Relaxed surfaces of Hf3ZrO (Cm)

Miller indices refer to the conventional cell with roughly a = 10.3 Å, b = 6.5 Å, c = 5.6 Å, beta = 90.1°. A slab's termination, or an adsorbate's site, needn't be the most stable one. Unless it was free, the lattice is the bulk crystal's, which may come from another functional.

A (001) slab with OH added as an adsorbate (HHf24O9Zr8), relaxed in RPBE with the first 22 atoms held:
42
Lattice="6.1316 0 0 -0.8026 11.0448 0 0 0 26.3364" pbc="T T F"
O 1.321 0.83 6.523
O 3.985 6.352 6.523
Hf 1.307 2.747 7.275
Hf 5.706 5.507 7.275
Hf 3.971 8.269 7.275
Hf 2.239 11.029 7.275
Hf 2.646 5.511 8.041
Hf 5.31 11.034 8.041
Zr 4.347 2.73 8.284
Zr 0.88 8.253 8.284
Zr 0.454 4.134 10.017
Zr 3.118 9.657 10.017
Hf 2.173 1.364 10.053
Hf 4.838 6.887 10.053
Hf 5.244 1.367 11.054
Hf 3.51 4.129 11.054
Hf 1.777 6.89 11.054
Hf 0.043 9.651 11.054
O 1.038 0.652 11.924
O 3.316 2.082 11.912
O 3.702 6.174 11.924
O -0.151 7.604 11.912
Hf 1.314 2.757 12.912
Hf 5.71 5.511 12.913
Hf 3.984 8.276 12.918
Hf 2.262 11.029 12.908
Zr 4.36 2.736 13.819
Zr 0.906 8.262 13.809
Hf 0.044 0.008 13.89
Hf 2.674 5.545 13.858
Zr 0.418 4.102 15.589
Zr 3.091 9.669 15.602
Hf 2.174 1.384 15.868
Hf 4.845 6.885 15.853
Hf 3.493 4.138 16.595
Hf 1.82 6.884 16.59
Hf 5.215 1.421 16.726
Hf 0.09 9.649 16.712
O 0.073 7.722 17.342
O 3.496 2.231 17.447
O 0.82 0.536 17.769
H 1.29 0.834 18.568

A (001) slab with OH added as an adsorbate (HHf24O9Zr8), relaxed in RPBE with the first 22 atoms held:
42
Lattice="6.1316 0 0 -0.8026 11.0448 0 0 0 26.3364" pbc="T T F"
O 3.533 2.218 6.48
O 0.066 7.74 6.48
Hf 5.259 1.361 7.219
Hf 3.511 4.145 7.219
Hf 1.792 6.883 7.219
Hf 0.043 9.667 7.219
Hf 2.18 1.369 7.971
Hf 4.845 6.891 7.971
Zr 0.437 4.124 8.244
Zr 3.102 9.646 8.244
Zr 4.366 2.741 9.991
Hf 2.662 5.521 9.995
Zr 0.899 8.263 9.991
Hf 5.326 11.043 9.995
Hf 1.318 2.751 10.936
Hf 5.715 5.514 10.936
Hf 3.983 8.274 10.936
Hf 2.248 11.037 10.936
O 1.038 0.652 11.912
O 3.316 2.082 11.924
O 3.702 6.174 11.912
O -0.151 7.604 11.924
Hf 5.246 1.374 12.805
Hf 3.519 4.127 12.805
Hf 1.78 6.9 12.81
Hf 0.048 9.651 12.806
Hf 2.187 1.381 13.762
Hf 4.853 6.884 13.769
Zr 3.148 9.689 13.811
Zr 0.505 4.147 13.857
Zr 0.871 8.251 15.547
Zr 4.348 2.764 15.551
Hf 2.648 5.538 15.807
Hf 5.311 11.041 15.797
Hf 3.961 8.278 16.527
Hf 2.27 11.039 16.526
Hf 1.356 2.755 16.665
Hf 5.683 5.569 16.671
O 1.336 0.828 17.3
O 3.963 6.38 17.395
O 1.266 4.675 17.733
H 1.73 4.973 18.534

A (100) slab with OH added as an adsorbate (HHf24O9Zr8), relaxed in RPBE with the first 20 atoms held:
42
Lattice="5.6743 6.5205 0 -5.6743 6.5205 0 0 0 24.0451" pbc="T T F"
O -3.752 6.521 6.569
O 1.922 6.521 6.569
Hf -2.887 4.909 7.54
Hf 2.787 4.909 7.54
Hf -2.887 8.132 7.54
Hf 2.787 8.132 7.54
Hf -5.614 6.521 7.565
Hf 0.06 6.521 7.565
Zr -0.05 3.26 7.651
Zr -0.05 9.781 7.651
O 1.924 3.26 8.753
O 1.924 9.781 8.753
Hf 0.936 1.631 10.089
Hf -1.891 3.26 10.102
Hf 0.936 4.889 10.089
Zr -1.855 6.521 10.086
Zr 3.819 6.521 10.086
Hf 0.936 8.152 10.089
Hf -1.891 9.781 10.102
Hf 0.936 11.41 10.089
O 1.915 3.26 11.45
O 1.897 9.781 11.454
Hf 0.04 3.26 12.748
Hf -2.908 4.884 12.743
Hf 2.786 4.896 12.743
Hf -2.889 8.145 12.743
Hf 2.767 8.157 12.743
Zr -0.024 6.501 12.785
Zr 5.651 6.54 12.785
Hf 0.002 9.781 12.776
O -3.762 6.512 14.001
O 1.913 6.528 14.001
Zr -1.81 3.26 15.139
Hf -1.907 6.478 15.229
Hf 3.767 6.563 15.229
Zr -1.881 9.781 15.205
Hf 0.924 1.632 15.265
Hf 0.924 4.889 15.265
Hf 0.888 8.125 15.287
Hf 0.889 11.436 15.287
O 0.224 9.78 16.585
H 0.236 9.782 17.559

A (100) slab with OH added as an adsorbate (HHf24O9Zr8), relaxed in RPBE with the first 20 atoms held:
42
Lattice="5.6743 6.5205 0 -5.6743 6.5205 0 0 0 24.0451" pbc="T T F"
O -3.752 6.521 6.569
O 1.922 6.521 6.569
Hf -2.887 4.909 7.54
Hf 2.787 4.909 7.54
Hf -2.887 8.132 7.54
Hf 2.787 8.132 7.54
Hf -5.614 6.521 7.565
Hf 0.06 6.521 7.565
Zr -0.05 3.26 7.651
Zr -0.05 9.781 7.651
O 1.924 3.26 8.753
O 1.924 9.781 8.753
Hf 0.936 1.631 10.089
Hf -1.891 3.26 10.102
Hf 0.936 4.889 10.089
Zr -1.855 6.521 10.086
Zr 3.819 6.521 10.086
Hf 0.936 8.152 10.089
Hf -1.891 9.781 10.102
Hf 0.936 11.41 10.089
O 1.906 3.249 11.453
O 1.906 9.792 11.453
Hf 0.008 3.258 12.743
Hf 2.759 4.887 12.735
Hf 2.759 8.154 12.735
Hf 0.007 9.783 12.742
Hf -2.901 4.886 12.773
Zr -0.025 6.521 12.771
Zr 5.637 6.521 12.824
Hf -2.901 8.154 12.773
O -3.758 6.52 14.014
O 1.892 6.52 13.985
Zr -1.848 3.218 15.17
Hf 0.888 4.878 15.246
Hf 3.736 6.521 15.199
Hf 0.887 8.163 15.246
Zr -1.848 9.823 15.17
Hf 0.914 1.676 15.265
Hf -1.864 6.521 15.275
Hf 0.913 11.366 15.265
O -3.789 6.52 16.531
H -3.808 6.518 17.503

A (100) slab with OH added as an adsorbate (HHf24O9Zr8), relaxed in RPBE with the first 20 atoms held:
42
Lattice="5.6743 6.5205 0 -5.6743 6.5205 0 0 0 24.0451" pbc="T T F"
O -3.752 6.521 6.569
O 1.922 6.521 6.569
Hf -2.887 4.909 7.54
Hf 2.787 4.909 7.54
Hf -2.887 8.132 7.54
Hf 2.787 8.132 7.54
Hf -5.614 6.521 7.565
Hf 0.06 6.521 7.565
Zr -0.05 3.26 7.651
Zr -0.05 9.781 7.651
O 1.924 3.26 8.753
O 1.924 9.781 8.753
Hf 0.936 1.631 10.089
Hf -1.891 3.26 10.102
Hf 0.936 4.889 10.089
Zr -1.855 6.521 10.086
Zr 3.819 6.521 10.086
Hf 0.936 8.152 10.089
Hf -1.891 9.781 10.102
Hf 0.936 11.41 10.089
O 1.908 9.781 11.447
O 1.906 3.26 11.463
Hf -2.912 4.897 12.737
Hf 2.762 8.144 12.737
Hf 0.01 9.781 12.749
Hf 0.033 3.26 12.801
Hf 2.789 4.881 12.761
Zr -0.025 6.507 12.775
Zr 5.649 6.534 12.775
Hf -2.886 8.16 12.761
O -3.768 6.523 13.996
O 1.906 6.518 13.996
Zr -1.933 3.26 15.128
Hf -1.877 6.465 15.216
Hf 3.797 6.576 15.216
Hf 0.886 8.17 15.244
Zr -1.86 9.781 15.196
Hf 0.886 11.392 15.245
Hf 0.979 1.585 15.298
Hf 0.979 4.936 15.298
O 1.686 3.26 16.538
H 1.67 3.261 17.511
